Relaxed structures from a DFT study of interstitial H in amorphous InGaZnO4

They can include metastable forms and reference structures, such as a clean host or a free molecule. Learned potentials proposed many of the starting structures, and made any amorphous part.

A periodic cell (24 Ga, 24 In, 96 O and 24 Zn atoms), relaxed in r2SCAN:
168
Lattice="12.9318 0 0 0 12.9318 0 0 0 12.9318" pbc="T T T"
O 11.082 1.605 0.069
In 7.751 3.468 0.135
O 4.52 9.047 0.226
Zn 2.778 9.945 0.157
O 0.189 6.297 0.341
In 6.485 7.101 0.323
O 7.864 1.339 0.45
Zn 11.185 6.053 0.405
O 1.728 11.742 0.481
O 2.49 1.485 0.591
Ga 3.293 5.483 0.744
O 7.843 5.524 0.675
Ga 1.471 3 0.841
O 5.057 1.005 0.885
O 1.158 9.212 0.952
Ga 0.163 10.788 1.034
O 4.962 5.886 1.306
In 11.045 3.217 1.491
Ga 8.526 11.499 1.489
Ga 0.69 7.579 1.563
Zn 10.495 8.616 1.702
In 5.49 9.892 1.846
Zn 2.528 12.878 1.833
O 2.324 4.287 1.883
O 6.668 11.674 1.855
O 0.065 2.596 1.957
O 8.947 3.307 1.966
O 6.896 8.397 1.996
O 10.896 5.278 2.224
O 9.491 10.137 2.308
O 3.912 11.315 2.373
O 9.495 12.771 2.44
In 8.774 5.405 2.54
O 2.017 6.684 2.47
In 8.365 1.478 2.748
O 12.253 8.1 2.754
O 12.538 11.053 2.754
In 5.2 0.136 2.916
O 9.486 7.393 3.05
Zn 5.351 5.394 3.068
O 6.415 1.764 3.283
Ga 1.516 4.974 3.405
Zn 10.792 11.664 3.429
O 3.043 0.762 3.456
In 8.171 8.888 3.59
Ga 0.001 2.315 3.805
O 11.131 2.7 3.795
O 7.133 5.013 3.813
Zn 0.336 9.6 3.834
In 11.245 6.548 3.922
Ga 2.921 7.399 3.928
O 2.34 9.11 3.873
Zn 3.265 2.596 4.048
O 4.7 7.01 3.982
Ga 3.548 10.527 4.036
O 5.223 9.702 4.125
O 4.558 3.953 4.238
O 1.488 3.294 4.269
O 12.897 5.418 4.387
O 0.229 0.706 4.628
In 6.436 3.145 4.839
O 9.502 5.144 4.914
O 2.421 5.849 4.92
O 8.535 2.24 4.977
O 8.207 10.354 4.99
O 5.33 12.447 4.986
Ga 1.934 0.241 5.137
Ga 10.052 3.317 5.115
O 7.278 7.577 5.218
O 2.628 11.481 5.237
Ga 5.463 8.209 5.282
O 10.656 11.978 5.32
Ga 7.688 5.747 5.556
Zn 6.502 11.057 5.586
Zn 4.274 5.502 5.738
O 0.208 9.599 5.738
O 3.067 1.506 5.936
O 11.253 7.176 5.929
Ga 0.919 5.409 6.022
O 6.219 4.814 6.322
Zn 12.069 12.852 6.258
Ga 9.396 11.117 6.397
O 4.327 7.389 6.505
Zn 8.109 1.224 6.613
In 4.797 0.526 6.733
O 6.273 2.075 6.688
Ga 12.598 8.176 6.699
Zn 1.554 10.669 6.671
O 10.58 3.529 6.846
O 5.984 9.463 6.789
O 7.784 12.204 6.809
O 0.655 3.826 6.882
O 0.976 12.57 6.932
In 10.427 5.639 7.082
O 0.835 6.77 7.226
In 7.862 8.419 7.193
O 9.614 9.399 7.169
O 3.484 4.561 7.3
O 8.454 6.21 7.277
In 2.374 2.766 7.425
In 5.358 3.686 8.006
O 11.81 1.043 8.097
In 4.281 8.749 8.055
O 2.581 9.992 8.13
O 10.255 11.678 8.068
In 12.151 3.216 8.325
O 4.191 1.916 8.397
O 12.355 8.654 8.448
O 5.137 12.317 8.471
O 8.617 1.209 8.58
Zn 10.799 9.883 8.739
O 11.543 5.276 8.761
Zn 2.931 5.775 8.799
Ga 10.278 0.359 8.922
In 7.207 12.356 8.863
In 0.754 0.115 8.988
O 7.205 7.764 9.047
O 1.219 2.355 9.119
Zn 12.841 6.632 9.096
Zn 7.82 5.918 9.217
O 3.125 7.534 9.378
O 6.728 4.239 9.528
In 1.163 9.428 9.605
O 12.876 11.163 9.662
O 4.025 4.411 9.824
O 2.689 12.589 9.79
Ga 4.501 0.657 9.874
Zn 7.609 2.394 9.922
O 7.703 10.688 9.905
O 5.097 9.384 9.975
O 11.293 2.92 10.232
O 1.308 5.383 10.153
Zn 3.872 10.953 10.172
Ga 6.899 9.077 10.304
O 6.46 0.865 10.383
O 9.275 5.846 10.505
O 10.198 9.324 10.553
In 2.253 3.482 10.681
O 10.198 12.762 10.729
O 0.206 7.855 10.818
Ga 10.128 4.251 10.924
Ga 5.407 4.693 10.986
O 3.602 1.801 11.134
O 2.596 9.742 11.144
Zn 9.223 10.895 11.131
O 0.253 0.582 11.159
Zn 11.977 11.93 11.227
O 8.781 2.977 11.302
In 3.981 7.984 11.265
O 5.514 6.458 11.449
Zn 9.275 7.619 11.373
O 4.587 12.244 11.521
Ga 12.213 2.131 11.651
Ga 1.087 6.456 11.664
Zn 11.739 8.916 11.72
In 2.312 0.144 11.819
O 7.551 8.406 11.89
O 0.682 3.246 12.123
O 5.846 3.38 12.212
Zn 9.438 0.932 12.253
O 2.705 6.775 12.476
In 6.394 12.906 12.509
O 3.296 3.965 12.56
O 10.834 4.373 12.6
O 8.325 11.758 12.608
O 11.851 10.656 12.652
Ga 4.295 2.363 12.817
O 10.576 7.809 12.908

A periodic cell (24 Ga, 1 H, 24 In, 96 O and 24 Zn atoms, charge -1), relaxed in r2SCAN:
169
Lattice="12.9318 0 0 0 12.9318 0 0 0 12.9318" pbc="T T T"
O 11.148 1.662 0.039
O 10.497 7.88 0.063
In 7.752 3.486 0.154
O 4.641 8.615 0.2
Zn 2.769 8.995 0.288
Zn 11.062 6.106 0.419
In 6.392 7.161 0.362
O 7.956 1.373 0.498
O 0.077 6.337 0.489
O 1.595 12.001 0.497
O 2.564 1.639 0.608
Ga 3.312 5.505 0.681
O 7.751 5.543 0.717
O 4.999 0.886 0.77
Ga 1.361 2.993 0.851
O 1.108 9.214 1.101
Ga 0.244 10.892 1.065
In 5.661 10.161 1.25
O 4.926 5.895 1.364
In 10.997 3.265 1.48
Ga 8.693 11.556 1.585
O 2.255 4.355 1.707
Ga 0.54 7.591 1.727
Zn 10.385 8.606 1.821
Zn 2.689 12.874 1.757
O 12.92 2.659 1.978
O 8.931 3.333 1.999
O 6.835 8.583 1.961
O 6.892 11.786 2.036
O 10.805 5.329 2.237
O 4.094 11.261 2.318
O 9.69 12.875 2.442
O 1.998 6.735 2.469
O 9.523 10.175 2.483
In 8.705 5.435 2.559
In 8.416 1.471 2.792
O 12.604 11.055 2.804
In 5.294 0.114 2.918
O 12.138 8.114 2.89
Zn 5.363 5.376 3.075
O 6.44 1.818 3.189
O 9.355 7.415 3.157
Ga 1.507 5.005 3.284
O 3.124 0.698 3.424
Zn 10.863 11.637 3.45
In 7.982 8.941 3.629
Ga 12.907 2.39 3.836
O 2.401 9.104 3.818
Zn 0.38 9.596 3.838
O 11.11 2.763 3.856
O 7.11 5.008 3.858
Ga 2.923 7.39 3.947
Zn 3.254 2.51 4.039
In 11.141 6.521 3.996
Ga 3.676 10.471 3.959
O 1.532 3.326 4.126
O 4.561 3.867 4.155
O 4.683 6.916 4.175
O 12.861 5.389 4.255
O 5.265 9.684 4.422
O 0.213 0.737 4.537
In 6.444 3.111 4.826
O 2.376 5.815 4.86
O 8.522 2.206 4.996
O 9.46 5.148 4.982
O 5.449 12.523 4.986
Ga 1.876 0.149 5.09
O 2.693 11.436 5.145
Ga 10.01 3.319 5.178
O 8.177 10.222 5.177
O 7.197 7.567 5.329
O 10.559 11.965 5.306
Ga 5.389 8.174 5.493
Zn 4.248 5.348 5.561
Ga 7.631 5.754 5.608
Zn 6.463 11.02 5.644
O 0.289 9.38 5.715
O 2.957 1.465 5.921
Ga 0.852 5.236 5.891
O 11.349 7.014 6.017
Zn 11.98 12.88 6.122
O 6.13 4.83 6.307
Zn 1.575 10.56 6.534
Ga 9.409 11.058 6.463
Zn 8.059 1.191 6.65
O 0.511 3.613 6.629
In 4.764 0.596 6.661
O 6.268 2.11 6.681
O 4.153 7.484 6.718
Ga 12.713 8.007 6.745
O 0.802 12.365 6.687
O 10.447 3.492 6.936
O 7.815 12.17 6.856
O 6.015 9.463 6.99
O 3.393 4.542 7.138
In 10.331 5.61 7.18
O 0.978 6.559 7.183
O 9.709 9.329 7.23
O 8.373 6.178 7.338
In 7.904 8.422 7.27
In 2.291 2.738 7.447
Zn 2.904 6.291 7.937
In 5.274 3.797 8.024
O 11.809 1.024 8.061
In 4.255 9.088 8.14
O 2.489 10.142 8.132
O 10.335 11.636 8.082
In 12.128 3.228 8.301
O 4.165 1.988 8.353
O 5.127 12.41 8.369
O 12.495 8.499 8.491
O 8.563 1.154 8.65
H 2.291 0.491 8.686
O 11.578 5.277 8.74
Zn 10.912 9.81 8.766
In 0.659 12.856 8.773
Ga 10.265 0.337 8.909
In 7.147 12.327 8.873
O 1.134 2.77 9.143
Zn 12.873 6.596 9.189
O 7.365 7.79 9.172
Zn 7.733 5.886 9.327
O 2.947 7.647 9.267
O 6.703 4.178 9.539
O 4.026 4.586 9.693
In 1.303 9.378 9.71
O 12.92 11.077 9.687
Ga 4.439 0.707 9.771
O 7.737 10.703 9.929
Zn 7.533 2.355 9.988
O 5.137 9.289 10.068
O 11.213 2.933 10.194
O 1.093 5.535 10.379
Ga 6.945 9.103 10.399
O 6.325 0.77 10.465
O 9.301 5.873 10.496
In 2.252 3.771 10.598
O 10.226 9.328 10.57
O 3.417 12.307 10.611
O 10.257 12.751 10.707
Ga 10.088 4.258 10.926
O 0.188 0.62 10.986
O 3.523 1.891 11.047
Ga 5.272 4.581 11.039
O 0.177 8.052 11.018
In 4.013 7.695 11.058
Zn 9.273 10.919 11.123
Zn 4.241 10.717 11.185
Zn 12.009 11.918 11.22
O 8.727 3.034 11.305
O 2.696 9.508 11.334
O 5.564 6.342 11.45
Zn 9.271 7.639 11.365
Ga 12.203 2.187 11.558
In 2.091 0.382 11.813
Ga 0.94 6.594 11.826
Zn 11.683 9.024 11.861
O 7.577 8.408 11.971
O 0.738 3.191 12.082
O 5.892 3.234 12.172
O 5.705 11.131 12.344
Zn 9.57 0.773 12.393
O 3.529 4.141 12.36
O 2.638 6.868 12.541
In 6.584 0.023 12.581
O 10.832 4.415 12.592
Ga 4.277 2.338 12.745
O 11.87 10.761 12.732
O 8.653 11.837 12.704

A periodic cell (24 Ga, 1 H, 24 In, 96 O and 24 Zn atoms, charge -1), relaxed in HSE06:
169
Lattice="12.9318 0 0 0 12.9318 0 0 0 12.9318" pbc="T T T"
O 11.133 1.679 0.028
O 10.501 7.88 0.065
In 7.741 3.487 0.153
O 4.651 8.624 0.197
Zn 2.771 9.005 0.269
Zn 11.087 6.11 0.438
In 6.377 7.162 0.367
O 7.938 1.378 0.496
O 0.087 6.379 0.476
O 1.619 12.013 0.496
O 2.548 1.655 0.589
Ga 3.309 5.509 0.675
O 7.722 5.534 0.739
O 4.972 0.892 0.782
Ga 1.35 3.006 0.84
O 1.129 9.229 1.123
Ga 0.268 10.908 1.067
In 5.659 10.164 1.247
O 4.911 5.907 1.373
In 10.988 3.268 1.473
Ga 8.673 11.558 1.593
O 2.228 4.375 1.692
Ga 0.553 7.607 1.732
Zn 2.762 12.898 1.722
Zn 10.387 8.606 1.826
O 12.906 2.662 1.96
O 8.928 3.33 1.988
O 6.829 8.593 1.963
O 6.878 11.785 2.04
O 10.793 5.327 2.248
O 4.111 11.249 2.335
O 9.663 12.878 2.445
O 1.986 6.734 2.485
O 9.507 10.173 2.472
In 8.704 5.432 2.555
In 8.411 1.481 2.785
O 12.595 11.05 2.794
O 12.138 8.107 2.885
In 5.302 0.091 2.963
Zn 5.37 5.373 3.076
O 6.449 1.784 3.221
O 9.35 7.408 3.159
Ga 1.497 5.004 3.283
O 3.154 0.7 3.423
Zn 10.849 11.635 3.439
In 7.986 8.934 3.622
Ga 12.903 2.374 3.812
O 11.111 2.757 3.847
O 2.4 9.082 3.836
Zn 0.379 9.602 3.842
O 7.122 4.998 3.857
Zn 3.248 2.512 4.044
In 11.143 6.522 3.99
Ga 2.922 7.372 3.957
Ga 3.663 10.454 3.962
O 1.521 3.317 4.097
O 4.579 3.853 4.153
O 4.678 6.899 4.188
O 12.86 5.392 4.258
O 5.242 9.672 4.446
O 0.225 0.736 4.533
In 6.453 3.108 4.828
O 2.375 5.795 4.858
O 8.527 2.207 4.995
O 9.462 5.141 4.983
O 5.434 12.506 5.019
Ga 1.886 0.154 5.088
O 2.661 11.43 5.116
Ga 10.014 3.313 5.168
O 8.168 10.223 5.153
O 7.194 7.555 5.334
O 10.561 11.946 5.304
Ga 5.388 8.16 5.496
Zn 4.253 5.323 5.555
Ga 7.636 5.745 5.608
O 0.28 9.385 5.719
Zn 6.455 10.997 5.657
O 2.958 1.462 5.934
Ga 0.849 5.232 5.888
O 11.348 7.017 6.003
Zn 11.99 12.856 6.11
O 6.146 4.812 6.308
Zn 1.574 10.565 6.535
Ga 9.399 11.049 6.454
Zn 8.049 1.177 6.646
O 0.532 3.616 6.637
In 4.767 0.609 6.671
O 6.267 2.105 6.67
O 4.154 7.479 6.719
Ga 12.708 8.009 6.739
O 0.81 12.374 6.693
O 10.474 3.493 6.916
O 7.819 12.156 6.867
O 6.014 9.436 7.001
O 3.409 4.537 7.144
In 10.341 5.602 7.151
O 0.979 6.566 7.164
O 9.67 9.324 7.222
O 8.391 6.169 7.331
In 7.89 8.396 7.269
In 2.3 2.744 7.456
Zn 2.901 6.302 7.915
In 5.271 3.8 8.028
O 11.806 1.023 8.084
In 4.258 9.061 8.144
O 2.498 10.104 8.119
O 10.344 11.617 8.072
In 12.132 3.233 8.3
O 4.173 1.995 8.351
O 5.143 12.436 8.372
O 12.492 8.501 8.483
H 2.272 0.538 8.702
O 8.563 1.129 8.657
O 11.593 5.282 8.694
Zn 10.875 9.774 8.755
In 0.656 12.87 8.767
Ga 10.267 0.308 8.908
In 7.146 12.324 8.878
O 1.139 2.805 9.138
Zn 12.882 6.591 9.172
O 7.366 7.778 9.166
Zn 7.756 5.874 9.322
O 2.973 7.634 9.274
O 6.695 4.175 9.532
O 4.023 4.563 9.701
In 1.311 9.394 9.707
O 0.043 11.102 9.697
Ga 4.447 0.72 9.777
O 7.72 10.705 9.937
Zn 7.538 2.35 9.99
O 5.144 9.284 10.061
O 11.222 2.966 10.199
O 1.096 5.555 10.386
Ga 6.949 9.09 10.388
O 6.325 0.771 10.478
O 9.318 5.873 10.495
In 2.242 3.786 10.603
O 10.219 9.333 10.576
O 3.424 12.322 10.609
O 10.264 12.734 10.706
Ga 10.084 4.26 10.947
O 0.196 0.64 10.999
O 3.518 1.895 11.048
Ga 5.263 4.579 11.042
O 0.194 8.085 11.014
In 4.021 7.704 11.061
Zn 9.26 10.928 11.123
Zn 4.254 10.727 11.169
Zn 12.03 11.927 11.215
O 8.71 3.059 11.309
O 2.713 9.508 11.318
Zn 9.272 7.639 11.379
O 5.541 6.337 11.465
Ga 12.201 2.198 11.555
In 2.092 0.384 11.803
Ga 0.952 6.629 11.817
Zn 11.681 9.033 11.863
O 7.561 8.388 11.961
O 0.725 3.212 12.078
O 5.878 3.249 12.192
Zn 9.573 0.746 12.418
O 3.516 4.143 12.361
O 5.69 11.154 12.365
O 2.644 6.879 12.541
In 6.559 0.04 12.6
O 10.818 4.425 12.61
Ga 4.263 2.343 12.74
O 11.907 10.768 12.728
O 8.645 11.843 12.716

A periodic cell (24 Ga, 24 In, 96 O and 24 Zn atoms), relaxed in r2SCAN:
168
Lattice="12.9318 0 0 0 12.9318 0 0 0 12.9318" pbc="T T T"
O 10.521 7.858 0.039
O 11.128 1.65 0.082
In 7.765 3.502 0.145
O 4.618 8.618 0.157
Zn 2.747 9.023 0.232
In 6.381 7.172 0.35
Zn 11.09 6.085 0.4
O 0.108 6.3 0.438
O 7.954 1.388 0.502
O 1.614 11.938 0.481
O 2.559 1.599 0.618
Ga 3.304 5.494 0.684
O 7.765 5.567 0.69
O 5.026 0.94 0.826
Ga 1.391 2.984 0.859
Ga 0.228 10.854 1.045
O 1.101 9.185 1.07
In 5.604 10.197 1.16
O 4.929 5.895 1.338
In 11.004 3.268 1.512
Ga 8.681 11.564 1.575
Ga 0.55 7.557 1.689
Zn 2.711 12.819 1.745
O 2.295 4.315 1.758
Zn 10.419 8.623 1.788
O 6.801 8.638 1.922
O 6.854 11.798 1.941
O 0.01 2.648 1.982
O 8.93 3.356 2
O 10.823 5.337 2.23
O 4.072 11.279 2.323
O 2.003 6.703 2.448
O 9.536 10.183 2.44
In 8.719 5.467 2.532
O 9.652 12.866 2.483
In 8.416 1.499 2.796
O 12.594 11.061 2.776
In 5.306 0.12 2.913
O 12.168 8.112 2.867
Zn 5.389 5.408 3.056
O 9.366 7.44 3.127
O 6.445 1.815 3.24
Ga 1.512 4.987 3.321
O 3.111 0.752 3.38
Zn 10.868 11.654 3.478
In 7.988 8.972 3.58
Ga 12.916 2.363 3.835
O 11.119 2.747 3.849
O 7.137 5.041 3.845
O 2.383 9.101 3.817
Zn 0.387 9.628 3.846
Ga 2.923 7.392 3.912
Zn 3.294 2.585 3.953
In 11.15 6.55 3.983
Ga 3.647 10.478 3.964
O 4.686 6.941 4.143
O 1.527 3.309 4.184
O 4.585 3.927 4.15
O 12.853 5.383 4.267
O 5.236 9.706 4.427
O 0.258 0.739 4.617
In 6.458 3.152 4.838
O 2.369 5.844 4.875
Ga 1.998 0.253 4.975
O 8.531 2.247 5.01
O 9.497 5.183 4.98
O 5.394 12.495 4.97
O 8.201 10.323 5.074
O 2.588 11.467 5.078
Ga 10.028 3.346 5.166
O 7.219 7.598 5.301
O 10.696 11.956 5.363
Ga 5.404 8.184 5.463
Zn 4.28 5.414 5.574
Ga 7.659 5.783 5.593
Zn 6.473 11.025 5.616
O 0.255 9.545 5.744
O 3.066 1.531 5.844
Ga 0.815 5.364 5.916
O 11.425 7.041 6.006
Zn 12.108 12.884 6.23
O 6.17 4.842 6.303
Ga 9.419 11.085 6.422
Zn 1.558 10.723 6.59
In 4.807 0.596 6.655
Zn 8.082 1.224 6.658
O 6.274 2.132 6.704
O 4.225 7.427 6.711
Ga 12.72 8.129 6.741
O 0.555 3.768 6.766
O 7.816 12.202 6.827
O 10.489 3.523 6.916
O 1.015 12.616 6.939
O 6.028 9.476 6.967
O 3.442 4.561 7.142
In 10.368 5.647 7.164
O 0.997 6.68 7.204
O 9.677 9.334 7.164
In 2.318 2.783 7.32
O 8.402 6.204 7.33
In 7.886 8.415 7.271
In 5.291 3.767 8.012
Zn 2.912 6.282 7.95
O 11.76 1.036 8.077
In 4.273 9.047 8.112
O 2.506 10.087 8.085
O 10.277 11.616 8.108
O 4.103 1.945 8.326
In 12.117 3.216 8.304
O 5.14 12.398 8.369
O 12.452 8.587 8.485
O 8.552 1.158 8.662
O 11.593 5.288 8.741
Zn 10.817 9.784 8.738
In 0.677 0.131 8.944
Ga 10.24 0.318 8.922
In 7.163 12.321 8.859
O 1.227 2.337 9.059
Zn 12.881 6.622 9.175
O 7.311 7.786 9.161
Zn 7.737 5.89 9.315
O 2.982 7.63 9.27
O 6.706 4.18 9.531
Ga 4.433 0.711 9.739
O 4.024 4.466 9.7
In 1.281 9.41 9.666
O 0.094 11.181 9.71
O 7.734 10.709 9.941
Zn 7.52 2.356 9.998
O 5.111 9.359 10.048
O 11.262 2.959 10.209
O 3.071 12.376 10.24
O 1.124 5.399 10.302
Ga 6.917 9.116 10.376
O 6.301 0.767 10.457
O 9.292 5.876 10.503
In 2.272 3.63 10.57
O 10.221 9.315 10.565
O 10.258 12.751 10.724
Ga 10.093 4.268 10.923
O 0.197 7.931 10.921
O 0.169 0.637 11.05
Ga 5.281 4.581 11.028
Zn 4.089 10.848 10.984
O 3.573 1.81 11.101
In 4.027 7.737 11.059
Zn 9.275 10.905 11.138
Zn 12 11.89 11.216
O 8.748 3.02 11.298
O 2.656 9.553 11.289
O 5.557 6.345 11.424
Zn 9.247 7.641 11.387
Ga 12.174 2.211 11.623
Ga 0.979 6.479 11.758
Zn 11.722 8.946 11.797
In 2.087 0.35 11.855
O 7.549 8.439 11.958
O 0.764 3.166 12.08
O 5.901 3.251 12.174
O 5.425 11.288 12.296
Zn 9.546 0.794 12.373
O 3.498 4.099 12.38
O 2.644 6.838 12.5
In 6.567 0.038 12.592
O 10.86 4.384 12.587
O 11.881 10.688 12.689
O 8.602 11.839 12.688
Ga 4.296 2.354 12.784

A periodic cell (24 Ga, 1 H, 24 In, 96 O and 24 Zn atoms, charge +1), relaxed in r2SCAN:
169
Lattice="12.9318 0 0 0 12.9318 0 0 0 12.9318" pbc="T T T"
O 10.551 7.831 0.014
O 11.157 1.634 0.11
In 7.8 3.535 0.101
O 4.602 8.676 0.161
Zn 2.723 9.078 0.209
O 0.146 6.259 0.344
H 4.588 0.17 0.407
O 7.954 1.398 0.435
Zn 11.118 6.054 0.372
In 6.391 7.186 0.375
O 1.546 11.96 0.541
O 2.622 1.57 0.638
O 5.108 0.943 0.711
Ga 3.271 5.523 0.734
O 7.79 5.588 0.676
Ga 1.452 2.992 0.867
O 1.056 9.164 1.005
Ga 0.164 10.82 1.028
In 5.574 10.239 1.167
O 4.935 5.88 1.323
In 11.032 3.256 1.525
Ga 0.551 7.516 1.621
Ga 8.668 11.551 1.605
O 2.338 4.284 1.841
Zn 10.427 8.605 1.756
O 6.806 8.688 1.898
O 6.835 11.824 1.923
Zn 2.469 12.836 1.908
O 0.058 2.625 1.981
O 8.933 3.346 1.967
O 10.846 5.322 2.214
O 4.045 11.336 2.321
O 2.003 6.676 2.407
O 9.558 10.172 2.422
In 8.726 5.451 2.529
O 9.616 12.869 2.5
In 8.365 1.505 2.755
O 12.183 8.078 2.816
O 12.566 11.046 2.763
In 5.291 0.068 3.028
Zn 5.335 5.401 3.077
O 9.379 7.429 3.091
O 6.376 1.817 3.186
O 3.122 0.76 3.423
Ga 1.511 4.977 3.373
Zn 10.857 11.665 3.488
In 8.017 8.969 3.557
O 2.363 9.103 3.737
Ga 12.926 2.348 3.837
O 11.129 2.74 3.822
O 7.12 5.031 3.825
Zn 0.361 9.595 3.815
Ga 2.92 7.399 3.867
Ga 3.62 10.462 3.938
Zn 3.28 2.602 3.989
In 11.162 6.544 3.968
O 4.687 6.997 4.048
O 4.545 3.962 4.219
O 1.51 3.306 4.253
O 12.865 5.403 4.323
O 5.246 9.755 4.372
O 0.261 0.725 4.623
In 6.42 3.165 4.814
O 9.486 5.168 4.948
O 2.374 5.883 4.886
O 8.503 2.25 4.958
O 8.208 10.358 5.026
O 5.422 12.509 5.042
Ga 1.977 0.231 5.083
Ga 10.016 3.334 5.127
O 2.595 11.45 5.073
O 7.245 7.604 5.245
Ga 5.433 8.213 5.371
O 10.705 11.964 5.373
Ga 7.647 5.78 5.566
Zn 6.478 11.009 5.631
Zn 4.24 5.562 5.714
O 0.264 9.522 5.712
O 3.078 1.52 5.88
Ga 0.856 5.4 5.973
O 11.341 7.087 5.99
Zn 12.115 12.885 6.245
O 6.157 4.862 6.301
Ga 9.409 11.095 6.4
Zn 8.089 1.236 6.619
O 4.325 7.415 6.61
Zn 1.579 10.666 6.574
In 4.821 0.614 6.699
O 6.284 2.153 6.696
Ga 12.678 8.132 6.725
O 0.562 3.795 6.817
O 7.818 12.219 6.805
O 10.494 3.507 6.879
O 6.044 9.49 6.947
O 1.049 12.592 6.923
In 10.368 5.628 7.126
O 9.651 9.355 7.14
O 3.397 4.579 7.228
In 7.878 8.407 7.225
In 2.314 2.781 7.322
O 8.4 6.203 7.305
O 0.899 6.69 7.273
In 5.304 3.777 7.978
O 11.795 1.01 8.075
In 4.278 8.915 8.068
O 2.536 10.027 8.063
O 10.211 11.619 8.132
In 12.104 3.196 8.293
O 4.127 1.977 8.354
O 5.159 12.414 8.405
O 12.408 8.643 8.461
O 8.576 1.18 8.626
Zn 2.779 5.884 8.589
Zn 10.78 9.788 8.714
O 11.513 5.261 8.786
In 7.203 12.322 8.824
Ga 10.259 0.329 8.921
In 0.756 0.116 8.951
O 1.252 2.305 9.07
Zn 12.766 6.654 9.134
O 7.333 7.823 9.14
Zn 7.779 5.928 9.281
O 3.05 7.596 9.301
O 6.699 4.214 9.516
In 1.277 9.404 9.623
Ga 4.449 0.722 9.741
O 4.008 4.497 9.743
O 0.121 11.19 9.696
Zn 7.571 2.373 9.933
O 5.118 9.397 10.024
O 7.66 10.811 10.093
O 11.279 2.934 10.206
O 1.272 5.403 10.155
O 3.013 12.421 10.191
O 6.34 0.8 10.436
Ga 6.927 9.134 10.359
O 9.279 5.89 10.519
O 10.206 9.3 10.545
In 2.27 3.545 10.599
O 10.261 12.764 10.729
O 0.195 7.871 10.838
Ga 10.124 4.287 10.884
Zn 4.069 10.875 10.889
Ga 5.375 4.65 10.968
O 0.183 0.634 11.065
O 3.595 1.794 11.115
In 4.066 7.803 11.095
Zn 9.322 10.899 11.135
O 8.753 3.055 11.249
Zn 12.014 11.891 11.188
O 2.636 9.59 11.263
O 5.592 6.395 11.419
Zn 9.224 7.641 11.412
Ga 12.179 2.203 11.637
Ga 1.045 6.457 11.671
Zn 11.729 8.907 11.744
In 2.079 0.315 11.886
O 7.533 8.468 11.959
O 0.765 3.163 12.099
O 5.872 3.346 12.204
Zn 9.588 0.807 12.379
O 3.367 4.089 12.439
O 5.191 11.504 12.378
In 6.739 12.893 12.425
O 2.666 6.846 12.478
O 10.865 4.351 12.567
O 11.862 10.658 12.634
Ga 4.284 2.454 12.736
O 8.629 11.811 12.705
